Relaxed structures from a DFT study of interstitial H near the interface of SiO2 on 4H-SiC(1-100)

They can include metastable forms and reference structures, such as a clean host or a free molecule. Learned potentials proposed many of the starting structures, and made any amorphous part.

A periodic cell (C80H5O69Si112, charge -1), relaxed in r2SCAN:
266
Lattice="12.3112 0 0 0 10.0772 0 -0.1149 0.7693 25.09" pbc="T T T"
Si 7.63 5.164 0.189
Si 4.536 5.276 0.174
C 7.766 7.069 0.204
C 1.497 7.182 0.236
C 4.612 7.191 0.153
H 3.044 10.03 0.174
Si 10.757 5.142 0.348
Si 1.486 5.291 0.312
C 10.749 7.035 0.369
C 6.082 4.575 1.049
Si 6.103 2.689 1.142
Si 3.036 2.78 1.125
C 9.161 4.539 1.122
Si 3.063 7.762 1.133
Si 6.169 7.772 1.059
Si 12.301 2.649 1.157
Si 9.189 2.695 1.228
C -0.004 4.535 1.17
C 3.04 4.675 1.178
Si 9.22 7.758 1.2
Si 12.287 7.759 1.184
C 3.051 9.63 1.197
C 12.241 9.637 1.19
C 6.174 9.654 1.16
C 9.198 9.652 1.178
Si 1.506 0.193 2.043
Si 4.599 0.205 2.029
C 1.533 2.086 2.025
C 4.558 2.102 2.005
Si 7.67 0.191 2.096
Si 10.73 0.185 2.098
C 7.639 2.086 2.069
C 10.75 2.08 2.067
Si 3.051 5.248 2.946
Si 6.116 5.215 2.879
Si 9.187 5.21 2.914
Si 12.289 5.199 2.949
C 3.06 7.137 2.915
C 6.154 7.117 2.853
C 9.213 7.107 2.945
C 12.292 7.1 2.938
Si 1.519 2.704 3.816
Si 4.585 2.707 3.813
Si 7.647 2.703 3.843
Si 10.746 2.701 3.834
C 1.516 4.594 3.837
C 4.586 4.599 3.796
C 7.655 4.593 3.792
C 10.734 4.589 3.812
Si 1.519 7.744 3.825
Si 7.67 7.739 3.816
Si 10.753 7.729 3.838
Si 4.608 7.755 3.788
C 1.505 9.633 3.819
C 4.602 9.642 3.805
C 7.673 9.625 3.846
C 10.742 9.619 3.851
Si 3.053 0.183 4.702
Si 6.129 0.198 4.721
Si 9.208 0.18 4.737
Si 12.285 0.183 4.724
C 3.045 2.079 4.693
C 6.117 2.087 4.712
C 9.209 2.078 4.711
C 12.287 2.08 4.708
Si 1.511 5.22 5.619
Si 4.593 5.233 5.575
Si 7.662 5.232 5.577
Si 10.739 5.219 5.599
C 1.513 7.114 5.603
C 4.596 7.127 5.568
C 7.677 7.121 5.586
C 10.753 7.11 5.605
C 6.124 4.626 6.415
Si 3.042 2.695 6.472
Si 6.125 2.734 6.542
Si 9.215 2.697 6.493
Si 12.279 2.704 6.489
C 3.057 4.592 6.495
C 9.207 4.592 6.481
C 12.272 4.593 6.497
Si -0.027 7.738 6.502
Si 3.058 7.738 6.481
Si 6.137 7.732 6.486
Si 9.214 7.74 6.49
C -0.028 9.626 6.496
C 3.042 9.617 6.475
C 6.134 9.621 6.483
C 9.222 9.62 6.501
C 4.552 2.037 7.308
C 7.702 2.044 7.338
C 1.494 2.077 7.358
C 10.757 2.086 7.396
Si 4.585 10.247 7.355
Si 1.51 10.26 7.376
Si 7.679 10.252 7.373
Si 10.752 10.264 7.397
H 6.115 3.35 8.218
Si 6.124 5.142 8.236
C 6.147 7.091 8.246
Si 3.053 5.226 8.291
Si 9.217 5.231 8.27
Si 12.265 5.221 8.286
C -0.035 7.117 8.288
C 3.06 7.119 8.267
C 9.218 7.123 8.265
Si 4.667 2.731 9.045
Si 1.503 2.693 9.132
Si 7.609 2.727 9.094
C 7.695 4.621 9.123
Si 4.633 7.718 9.141
Si 7.669 7.735 9.149
C 4.599 9.603 9.126
C 7.682 9.621 9.149
Si 10.743 2.709 9.191
C 1.488 4.586 9.152
C 4.572 4.625 9.2
C 10.736 4.603 9.213
Si 1.518 7.744 9.153
Si 10.732 7.75 9.182
C 1.504 9.63 9.158
C 10.758 9.638 9.178
C 3.074 2.052 9.907
C 6.114 2.03 10.009
C 9.185 2.082 10.017
Si 3.069 10.237 10.006
Si 6.13 10.248 10.009
Si 9.212 10.282 10.046
C -0.012 2.098 10.109
Si -0.021 10.273 10.083
Si 1.487 5.231 10.919
Si 7.657 5.236 10.856
C 1.521 7.124 10.934
C 4.666 7.113 10.942
C 7.683 7.133 10.948
Si 4.641 5.222 10.991
Si 10.718 5.254 11.02
C 10.714 7.149 10.995
Si 3.044 2.693 11.602
Si 6.071 2.665 11.727
Si 9.206 2.681 11.786
C 3.029 4.583 11.761
C 9.125 4.56 11.79
Si 3.112 7.697 11.779
Si -0.028 7.762 11.809
Si 6.175 7.793 11.842
C 3.074 9.567 11.798
C 6.139 9.659 11.781
C 9.222 9.692 11.842
Si -0.014 2.751 11.924
C 6.209 4.544 11.869
C -0.044 4.648 11.932
Si 9.177 7.816 11.875
C -0.019 9.624 11.885
C 1.613 2.049 12.648
C 4.514 2.085 12.605
C 7.608 2.111 12.649
C 10.735 2.086 12.716
Si 1.569 10.223 12.684
Si 4.592 10.271 12.659
Si 7.649 10.323 12.681
Si 10.761 10.292 12.787
O 8.707 4.934 13.17
O 3.271 6.924 13.24
O 12.241 7.104 13.316
Si 7.16 4.439 13.528
Si 2.983 5.33 13.459
O 6.387 7.477 13.476
O 8.982 7.558 13.515
Si 0.08 5.505 13.613
H 10.664 2.479 13.74
O 7.32 2.83 13.907
O 2.113 2.517 13.957
Si 3.756 2.771 14.126
H 4.618 9.813 14.066
O 1.556 5.247 14.212
O 1.715 9.719 14.223
O 7.615 9.71 14.201
O 3.996 4.399 14.343
Si 7.66 8.08 14.337
O 10.821 9.829 14.368
O 11.376 5.092 14.804
O 6.657 5.113 14.879
O 4.186 2.073 15.498
O 2.789 7.742 15.745
Si 1.755 8.999 15.66
O 7.654 7.8 15.936
Si 11.185 9.409 15.89
O 0.233 8.516 15.969
Si 11.324 4.684 16.363
Si 6.104 5.158 16.388
O 11.012 3.096 16.458
O 5.073 6.412 16.459
O 9.957 8.672 16.611
O 11.513 0.612 16.808
Si 3.985 7.528 16.83
O 2.272 10.097 16.754
Si 4.186 2.841 16.919
O 5.478 3.784 16.97
O 2.947 3.868 17.095
O 0.435 4.934 17.143
O 10.109 5.451 17.086
O 4.619 9.029 17.101
Si 8.505 8.346 17.239
O 7.401 5.272 17.302
Si 11.694 2.034 17.47
O 0.932 2.426 17.715
Si 3.579 10.152 17.723
Si 1.524 3.933 17.835
O 4.158 1.577 17.945
Si 8.792 5.534 18.022
O 7.773 9.635 17.961
O 3.25 7.102 18.218
O 8.678 7.145 18.355
O 11.031 2.147 18.934
O 8.902 4.364 19.162
O 3.178 9.593 19.195
O 1.803 4.34 19.373
Si 8.02 10.201 19.495
Si 3.333 8.014 19.558
O 9.595 9.794 19.614
O 7.891 1.785 19.781
O 4.818 7.776 20.142
Si 8.562 3.246 20.322
O 11.696 8.157 20.343
Si 11.282 2.16 20.535
O 2.087 7.597 20.474
O 7.016 9.314 20.47
Si 10.675 9.374 20.74
Si 1.206 4.341 20.874
O 0.201 3.081 21.018
O 11.543 10.716 21.041
O 9.905 2.784 21.108
O 0.384 5.736 21.065
Si 0.611 7.343 21.073
Si 6.11 8.065 21.066
O 6.933 6.671 21.231
O 7.781 4.176 21.437
O 2.441 4.147 21.939
O 9.674 8.977 21.937
Si 7.801 5.647 22.16
O 9.242 6.428 22.338
O 5.49 8.337 22.526
O 0.618 7.904 22.574
Si 9.376 7.893 23.066
O 2.939 8.963 23.11
Si 2.747 4.509 23.491
Si 1.41 8.793 23.649
Si 4.477 8.926 23.618
O 4.098 5.42 23.747
O 7.314 5.471 23.708
O 0.772 10.306 23.681
O 4.971 10.492 23.735
O 7.649 0.897 23.857
O 10.496 0.869 23.886
O 1.46 5.424 23.897
O 7.998 8.238 23.896
H 10.703 5.499 24.026
O 10.653 8.127 24.04
Si 11.985 1.037 24.566
Si 6.175 1.115 24.56
Si 9.073 1.204 24.604
O 2.862 3.26 24.561
O 5.963 2.725 24.746
O -0.09 2.656 24.761
O 9.082 2.826 24.812

A periodic cell (C80H5O69Si112, charge +1), relaxed in r2SCAN:
266
Lattice="12.3112 0 0 0 10.0772 0 -0.1149 0.7693 25.09" pbc="T T T"
Si 7.629 5.173 0.179
Si 4.535 5.285 0.167
C 7.766 7.078 0.201
C 1.497 7.188 0.235
C 4.611 7.197 0.151
H 3.044 10.036 0.174
Si 10.757 5.15 0.341
Si 1.487 5.298 0.306
C 10.748 7.042 0.367
Si 6.168 7.779 1.046
Si 6.102 2.701 1.135
Si 3.033 2.792 1.119
C 9.159 4.548 1.125
C 6.081 4.584 1.054
Si 3.062 7.769 1.121
Si 9.192 2.705 1.219
Si 12.301 2.658 1.151
C -0.004 4.543 1.171
C 3.042 4.683 1.184
Si 9.219 7.765 1.191
Si 12.288 7.766 1.175
C 3.05 9.637 1.198
C 12.241 9.645 1.19
C 6.172 9.663 1.16
C 9.198 9.66 1.176
Si 1.503 0.2 2.035
Si 4.599 0.209 2.019
C 1.535 2.093 2.031
C 4.558 2.109 2.012
Si 7.671 0.195 2.083
Si 10.729 0.192 2.088
C 7.639 2.092 2.068
C 10.749 2.087 2.069
Si 6.118 5.227 2.868
Si 9.189 5.22 2.906
Si 12.286 5.209 2.939
Si 3.049 5.261 2.941
C 3.059 7.147 2.918
C 6.153 7.125 2.854
C 9.213 7.116 2.946
C 12.291 7.109 2.94
Si 1.508 2.716 3.805
Si 4.575 2.729 3.79
Si 7.667 2.716 3.818
Si 10.747 2.711 3.825
C 1.515 4.604 3.84
C 4.591 4.61 3.807
C 7.651 4.602 3.8
C 10.732 4.598 3.814
Si 7.67 7.742 3.805
Si 10.753 7.739 3.831
Si 1.516 7.753 3.817
Si 4.608 7.758 3.78
C 1.503 9.642 3.822
C 7.675 9.631 3.846
C 4.6 9.651 3.81
C 10.741 9.627 3.851
Si 3.045 0.182 4.697
Si 6.135 0.184 4.707
Si 9.211 0.186 4.731
Si 12.281 0.189 4.719
C 3.042 2.092 4.716
C 6.123 2.093 4.708
C 9.207 2.085 4.718
C 12.284 2.088 4.711
Si 1.494 5.24 5.607
Si 4.591 5.231 5.577
Si 7.677 5.241 5.576
Si 10.74 5.233 5.59
C 1.511 7.127 5.606
C 4.601 7.124 5.575
C 7.673 7.125 5.588
C 10.749 7.122 5.607
H 4.611 1.962 6.187
Si 9.233 2.713 6.488
Si 12.257 2.714 6.481
Si 2.922 2.753 6.47
Si 6.255 2.758 6.456
C 3.046 4.608 6.5
C 6.13 4.606 6.47
C 9.209 4.6 6.483
C 12.267 4.601 6.499
Si 3.055 7.735 6.483
Si 6.14 7.739 6.474
Si 9.214 7.747 6.492
Si 12.279 7.746 6.504
C 3.044 9.628 6.484
C 6.136 9.631 6.486
C 9.216 9.635 6.504
C 12.28 9.634 6.498
C 4.583 2.034 7.292
C 1.467 2.078 7.375
C 7.697 2.078 7.372
C 10.751 2.09 7.404
Si 4.589 10.18 7.38
Si 1.499 10.254 7.383
Si 7.682 10.255 7.379
Si 10.752 10.267 7.402
Si 6.134 5.236 8.243
C 6.148 7.12 8.248
Si 3.044 5.233 8.29
Si 9.214 5.234 8.267
Si 12.259 5.231 8.286
C -0.037 7.123 8.29
C 3.061 7.12 8.274
C 9.213 7.125 8.269
Si 1.475 2.705 9.144
Si 4.596 2.731 9.096
Si 7.68 2.715 9.139
C 7.661 4.598 9.102
C 4.597 9.605 9.139
C 7.684 9.636 9.15
Si 10.753 2.718 9.197
C 1.487 4.591 9.155
C 4.609 4.597 9.153
C 10.728 4.608 9.216
Si 1.51 7.744 9.163
Si 4.623 7.72 9.154
Si 7.681 7.749 9.16
Si 10.732 7.751 9.193
C 1.501 9.632 9.161
C 10.758 9.64 9.18
C 3.062 2.05 9.892
C 6.105 2.07 9.938
C 9.201 2.08 10.034
Si 3.058 10.222 10.018
Si 6.134 10.258 10.002
C -0.016 2.099 10.12
Si -0.025 10.271 10.097
Si 9.221 10.274 10.059
Si 1.48 5.238 10.929
Si 7.651 5.238 10.854
C 1.518 7.127 10.938
C 4.665 7.108 10.933
C 7.683 7.134 10.941
Si 4.649 5.218 10.992
Si 10.72 5.26 11.03
C 10.713 7.152 11
Si 3.041 2.701 11.611
Si 6.065 2.677 11.713
C 3.035 4.587 11.744
Si 9.214 2.687 11.81
C 9.122 4.562 11.783
Si 3.109 7.696 11.783
Si -0.031 7.765 11.822
Si 6.177 7.8 11.839
C 3.075 9.568 11.797
C 6.139 9.675 11.765
C 9.223 9.694 11.845
Si -0.016 2.756 11.941
C 6.207 4.548 11.854
C -0.044 4.651 11.936
Si 9.177 7.817 11.887
C -0.02 9.627 11.889
C 1.615 2.046 12.644
C 4.517 2.087 12.585
C 7.603 2.113 12.627
C 10.736 2.087 12.731
Si 1.568 10.218 12.699
Si 4.593 10.274 12.659
Si 7.65 10.324 12.682
Si 10.762 10.29 12.808
O 8.693 4.942 13.153
O 3.285 6.923 13.233
O 12.241 7.105 13.321
Si 7.15 4.447 13.531
Si 2.991 5.332 13.461
O 6.381 7.493 13.464
O 8.97 7.559 13.515
Si 0.079 5.507 13.63
H 10.668 2.478 13.757
O 2.13 2.523 13.938
O 7.292 2.83 13.877
Si 3.773 2.771 14.13
H 4.628 9.819 14.063
O 1.564 5.243 14.199
O 1.725 9.71 14.225
O 7.606 9.716 14.194
O 4.013 4.398 14.32
Si 7.652 8.086 14.35
O 10.819 9.818 14.372
O 11.375 5.086 14.806
O 6.641 5.122 14.867
O 4.208 2.069 15.488
O 2.792 7.733 15.742
Si 1.758 8.991 15.674
O 7.642 7.806 15.938
Si 11.183 9.401 15.905
O 0.232 8.51 15.961
Si 11.33 4.679 16.376
Si 6.108 5.158 16.394
O 11.016 3.092 16.454
O 5.073 6.405 16.458
O 9.948 8.663 16.604
O 11.513 0.61 16.805
Si 3.985 7.522 16.837
O 2.277 10.094 16.753
Si 4.198 2.832 16.923
O 5.489 3.777 16.96
O 2.954 3.854 17.078
O 0.452 4.928 17.129
O 10.124 5.455 17.098
O 4.621 9.022 17.096
O 7.425 5.264 17.272
Si 8.499 8.346 17.251
Si 11.696 2.031 17.474
O 0.936 2.42 17.709
Si 3.585 10.144 17.728
Si 1.534 3.924 17.83
O 4.17 1.567 17.938
Si 8.799 5.531 18.027
O 7.769 9.638 17.96
O 3.249 7.097 18.222
O 8.669 7.141 18.357
O 11.031 2.146 18.934
O 8.896 4.365 19.166
O 3.181 9.588 19.197
O 1.813 4.334 19.367
Si 8.019 10.205 19.496
Si 3.332 8.009 19.563
O 9.594 9.789 19.609
O 7.893 1.785 19.785
O 4.816 7.77 20.15
Si 8.564 3.243 20.326
O 11.692 8.151 20.345
Si 11.285 2.158 20.535
O 2.086 7.598 20.481
O 7.016 9.315 20.47
Si 10.674 9.373 20.734
Si 1.209 4.335 20.865
O 0.208 3.075 21.017
O 11.542 10.714 21.043
O 9.909 2.784 21.111
O 0.388 5.729 21.063
Si 0.608 7.337 21.069
Si 6.114 8.066 21.061
O 6.939 6.674 21.236
O 7.786 4.173 21.447
O 2.444 4.144 21.937
O 9.673 8.983 21.938
Si 7.802 5.645 22.158
O 9.241 6.427 22.358
O 5.5 8.343 22.53
O 0.612 7.894 22.577
Si 9.375 7.899 23.061
O 2.938 8.963 23.11
Si 2.749 4.507 23.48
Si 1.406 8.793 23.634
Si 4.476 8.931 23.604
O 7.306 5.473 23.712
O 0.775 10.309 23.684
O 4.961 10.499 23.741
O 4.099 5.42 23.752
O 7.644 0.906 23.858
O 10.497 0.877 23.888
O 1.464 5.42 23.903
O 8.001 8.255 23.904
H 10.701 5.495 24.024
O 10.652 8.136 24.043
Si 6.169 1.123 24.549
Si 11.988 1.043 24.556
Si 9.071 1.212 24.592
O 2.866 3.264 24.567
O -0.086 2.662 24.765
O 5.956 2.733 24.751
O 9.08 2.834 24.811

A periodic cell (C80H5O69Si112, charge +1), relaxed in r2SCAN:
266
Lattice="12.3112 0 0 0 10.0772 0 -0.1149 0.7693 25.09" pbc="T T T"
Si 7.632 5.168 0.175
Si 4.538 5.278 0.166
C 7.77 7.072 0.2
C 1.501 7.181 0.236
C 4.614 7.19 0.15
H 3.042 10.024 0.17
Si 10.765 5.144 0.337
Si 1.491 5.292 0.31
C 10.752 7.036 0.365
Si 6.171 7.773 1.042
Si 6.104 2.693 1.128
Si 3.034 2.781 1.113
C 9.165 4.542 1.118
C 6.084 4.576 1.051
Si 3.065 7.76 1.122
Si -0.006 2.651 1.151
Si 9.197 2.699 1.213
C 0.001 4.537 1.173
C 3.049 4.674 1.188
Si 9.224 7.761 1.187
Si 12.292 7.761 1.175
C 3.05 9.627 1.196
C 12.243 9.639 1.188
C 6.176 9.656 1.154
C 9.202 9.656 1.171
Si 1.505 0.193 2.034
Si 4.601 0.198 2.011
C 1.536 2.086 2.029
C 4.559 2.098 1.998
Si 7.675 0.192 2.074
Si 10.732 0.187 2.086
C 7.643 2.09 2.061
C 10.752 2.083 2.067
C 6.158 7.117 2.85
Si 3.053 5.249 2.946
Si 6.122 5.22 2.862
Si 9.199 5.216 2.895
Si 12.293 5.202 2.941
C 3.063 7.134 2.919
C 9.218 7.111 2.942
C 12.295 7.102 2.941
Si 1.516 2.704 3.809
Si 4.564 2.701 3.78
Si 7.669 2.708 3.813
Si 10.752 2.706 3.825
C 1.521 4.594 3.843
C 4.605 4.592 3.818
C 7.657 4.598 3.788
C 10.737 4.593 3.814
Si 1.52 7.747 3.82
Si 4.613 7.741 3.776
Si 7.676 7.745 3.793
Si 10.758 7.735 3.83
C 1.505 9.634 3.819
C 4.599 9.63 3.802
C 7.679 9.627 3.836
C 10.742 9.623 3.849
Si 3.05 0.177 4.694
Si 6.13 0.163 4.687
Si 9.212 0.184 4.727
Si 12.285 0.185 4.719
C 3.048 2.076 4.699
C 6.115 2.066 4.659
C 9.206 2.082 4.712
C 12.286 2.083 4.71
Si 7.715 5.276 5.533
Si 1.507 5.227 5.613
Si 4.565 5.212 5.581
Si 10.75 5.23 5.591
C 1.518 7.12 5.609
C 4.615 7.101 5.582
C 7.678 7.142 5.581
C 10.752 7.12 5.608
Si 6.084 2.544 6.419
Si 3.026 2.698 6.468
Si 9.216 2.707 6.481
Si 12.275 2.709 6.483
C 3.06 4.589 6.505
C 6.175 4.617 6.484
C 9.204 4.604 6.479
C 12.274 4.599 6.501
Si -0.027 7.746 6.505
Si 3.059 7.736 6.488
Si 6.141 7.752 6.473
Si 9.221 7.755 6.492
C -0.03 9.633 6.497
C 3.047 9.624 6.478
C 6.131 9.639 6.478
C 9.217 9.64 6.502
H 6.879 4.002 7.082
C 4.57 2.071 7.334
C 7.653 2.082 7.349
C 1.492 2.08 7.362
C 10.746 2.095 7.398
Si 4.578 10.242 7.363
Si 1.504 10.261 7.38
Si 7.679 10.254 7.378
Si 10.754 10.272 7.4
Si 3.042 5.231 8.295
Si 9.21 5.245 8.268
Si 12.259 5.234 8.287
Si 6.095 5.305 8.321
C 3.06 7.123 8.277
C 9.208 7.134 8.269
C 12.272 7.126 8.291
C 6.141 7.156 8.257
Si 1.482 2.704 9.136
Si 4.591 2.711 9.095
Si 7.656 2.71 9.142
C 7.643 4.611 9.101
C 4.591 9.628 9.131
Si 10.749 2.723 9.191
C 1.484 4.594 9.157
C 4.598 4.604 9.177
C 10.722 4.614 9.213
Si 1.508 7.751 9.165
Si 4.607 7.751 9.161
Si 7.684 7.767 9.168
Si 10.732 7.758 9.193
C 1.499 9.637 9.161
C 7.679 9.647 9.152
C 10.755 9.647 9.179
C 3.05 2.059 9.92
C 6.104 2.079 9.969
C 9.192 2.091 10.025
Si 3.053 10.238 10.022
Si 6.125 10.271 10.009
C -0.02 2.106 10.114
Si -0.026 10.279 10.095
Si 9.218 10.283 10.058
Si 1.478 5.243 10.931
Si 7.645 5.246 10.865
C 1.515 7.134 10.94
C 4.66 7.123 10.938
C 7.679 7.143 10.944
Si 4.64 5.231 11.009
Si 10.717 5.267 11.028
C 10.709 7.159 10.999
Si 3.032 2.708 11.626
Si 6.061 2.684 11.731
Si 9.207 2.693 11.806
C 3.028 4.596 11.756
C 9.12 4.569 11.782
Si 3.104 7.707 11.789
Si -0.034 7.772 11.822
Si 6.171 7.811 11.845
C 3.07 9.578 11.801
C 6.135 9.684 11.771
C 9.218 9.703 11.844
Si -0.019 2.763 11.939
C 6.203 4.558 11.868
C -0.049 4.657 11.935
Si 9.175 7.827 11.889
C -0.023 9.635 11.889
C 4.51 2.096 12.6
C 7.601 2.123 12.639
C 1.607 2.056 12.657
C 10.73 2.094 12.724
Si 1.563 10.228 12.704
Si 4.587 10.283 12.667
Si 7.646 10.334 12.687
Si 10.759 10.298 12.806
O 8.694 4.953 13.152
O 3.28 6.933 13.238
O 12.232 7.111 13.32
Si 7.153 4.456 13.542
Si 2.984 5.342 13.47
O 6.38 7.498 13.467
O 8.969 7.568 13.516
Si 0.071 5.514 13.63
H 10.66 2.488 13.749
O 7.305 2.841 13.892
O 2.118 2.533 13.955
Si 3.762 2.78 14.142
H 4.624 9.821 14.069
O 1.555 5.254 14.204
O 1.722 9.717 14.228
O 7.605 9.722 14.198
O 4.004 4.408 14.331
Si 7.651 8.092 14.352
O 10.816 9.827 14.37
O 11.366 5.088 14.803
O 6.648 5.131 14.879
O 4.201 2.075 15.497
O 2.788 7.739 15.745
Si 1.754 8.996 15.677
O 7.641 7.809 15.941
Si 11.18 9.407 15.903
O 0.228 8.514 15.96
Si 11.322 4.682 16.374
Si 6.104 5.165 16.402
O 11.01 3.094 16.454
O 5.069 6.413 16.459
O 9.945 8.668 16.601
O 11.511 0.613 16.805
Si 3.981 7.528 16.84
O 2.271 10.098 16.76
Si 4.192 2.838 16.931
O 5.483 3.783 16.965
O 2.949 3.863 17.082
O 0.443 4.933 17.129
O 10.112 5.456 17.091
O 4.616 9.029 17.101
O 7.412 5.274 17.293
Si 8.499 8.349 17.252
Si 11.693 2.035 17.473
O 0.932 2.426 17.707
Si 3.578 10.15 17.734
Si 1.527 3.931 17.829
O 4.161 1.574 17.947
Si 8.796 5.536 18.031
O 7.768 9.64 17.961
O 3.246 7.101 18.224
O 8.674 7.146 18.36
O 11.03 2.148 18.935
O 8.9 4.367 19.168
O 3.177 9.59 19.203
O 1.805 4.339 19.366
Si 8.019 10.206 19.497
Si 3.331 8.01 19.566
O 9.594 9.791 19.61
O 7.893 1.786 19.784
O 4.816 7.772 20.15
Si 8.565 3.243 20.325
O 11.693 8.152 20.344
Si 11.284 2.157 20.536
O 2.087 7.596 20.485
O 7.017 9.315 20.471
Si 10.675 9.373 20.733
Si 1.206 4.336 20.865
O 0.207 3.074 21.018
O 11.542 10.713 21.043
O 9.909 2.782 21.113
O 0.384 5.729 21.066
Si 0.607 7.335 21.07
Si 6.116 8.065 21.06
O 6.942 6.673 21.232
O 7.785 4.171 21.446
O 2.443 4.144 21.934
O 9.675 8.979 21.936
Si 7.803 5.643 22.155
O 9.243 6.422 22.358
O 5.505 8.335 22.531
O 0.611 7.891 22.578
Si 9.379 7.894 23.059
O 2.941 8.954 23.109
Si 2.75 4.503 23.477
Si 1.409 8.786 23.635
Si 4.479 8.924 23.602
O 7.306 5.47 23.709
O 0.781 10.304 23.685
O 4.963 10.492 23.737
O 4.101 5.413 23.752
O 7.649 0.9 23.852
O 10.502 0.87 23.883
O 1.468 5.417 23.906
O 8.005 8.25 23.903
H 10.713 5.489 24.02
O 10.656 8.132 24.041
Si 6.173 1.117 24.542
Si 11.992 1.038 24.554
Si 9.076 1.206 24.586
O 2.865 3.258 24.562
O 5.963 2.727 24.743
O -0.085 2.657 24.764
O 9.085 2.828 24.806
